Relaxed structures: In0.5625Ga0.4375As/In0.5625Al0.4375As0.75P0.25 on InP(001)

Each layer is strained to the substrate's lattice, and an alloy is one quasirandom cell.

A superlattice of the two layers (Al11As41Ga11In26P7), relaxed in r2SCAN:
96
Lattice="8.3226 0 0 0 8.3226 0 0 0 35.1121" pbc="T T T"
In 8.276 4.146 0.739
Ga 4.22 4.162 0.719
In 8.28 0.007 0.819
In 4.205 8.316 0.759
As 2.184 4.213 2.129
As 6.148 4.155 2.27
As 2.097 8.246 2.314
As 6.224 0.007 2.436
Ga 2.106 6.169 3.638
In 2.104 2.133 3.731
Ga 6.214 2.138 3.724
Ga 6.22 6.186 3.697
As 0.01 6.133 5.024
As 4.153 6.143 5.064
As 4.27 2.175 5.207
As 8.212 2.182 5.16
Ga 4.193 4.204 6.583
Ga 8.289 4.201 6.561
In 4.193 8.277 6.597
In 8.284 8.279 6.583
As 2.078 4.169 7.891
As 6.245 4.27 8.006
As 2.084 0.008 8.103
As 6.232 8.218 8.216
In 6.228 2.144 9.589
In 2.103 2.155 9.58
In 2.099 6.183 9.574
Ga 6.232 6.181 9.574
As 8.22 6.208 11.002
As 0.009 2.099 11.131
As 4.272 6.13 11.077
As 4.161 2.2 11.208
Ga 4.201 4.211 12.629
In 4.198 8.284 12.605
In 8.282 8.272 12.612
In 8.297 4.2 12.663
As 2.198 4.289 14.073
As 2.081 8.194 14.139
As 6.238 0.001 14.246
As 6.135 4.171 14.162
In 2.117 2.095 15.528
Ga 6.201 2.11 15.562
Ga 2.122 6.225 15.602
Ga 6.21 6.222 15.57
As 8.3 6.151 16.921
As 8.226 2.181 16.952
As 4.194 6.259 17.024
As 4.254 2.068 17.059
Al 4.24 0.003 18.427
In 8.236 0.003 18.432
Al 4.196 4.165 18.364
Al 8.276 4.167 18.38
As 2.086 4.171 19.646
As 6.222 4.089 19.787
As 2.194 8.309 19.769
P 6.108 0.079 19.906
In 2.148 2.117 21.267
Al 6.153 2.074 21.25
In 2.157 6.199 21.312
In 6.163 6.245 21.315
As 8.213 2.077 22.617
P 4.262 2.191 22.726
As 0.002 6.248 22.783
P 4.16 6.139 22.897
In 4.175 0.054 24.194
Al 4.182 4.113 24.173
In 8.313 0.056 24.275
In 8.305 4.109 24.27
As 2.215 4.056 25.682
As 6.105 4.064 25.703
As 2.107 0.097 25.803
As 6.218 0.09 25.823
Al 2.127 2.11 27.192
Al 6.196 2.115 27.192
In 2.161 6.21 27.242
In 6.167 6.202 27.228
As 8.318 2.192 28.5
As 4.165 2.08 28.621
As 8.307 6.151 28.721
P 4.183 6.25 28.824
Al 4.212 0.01 30.045
Al 4.174 4.16 30.009
In 8.259 0.074 30.098
Al 8.301 4.107 30.054
As 2.095 4.135 31.338
As 2.207 0.014 31.442
As 6.214 4.035 31.413
P 6.092 0.121 31.513
Al 6.138 2.064 32.929
In 2.165 6.203 32.945
In 6.163 6.249 32.862
In 2.173 2.109 32.988
As 8.205 2.05 34.293
As 8.296 6.264 34.352
P 4.28 2.174 34.453
P 4.2 6.139 34.485
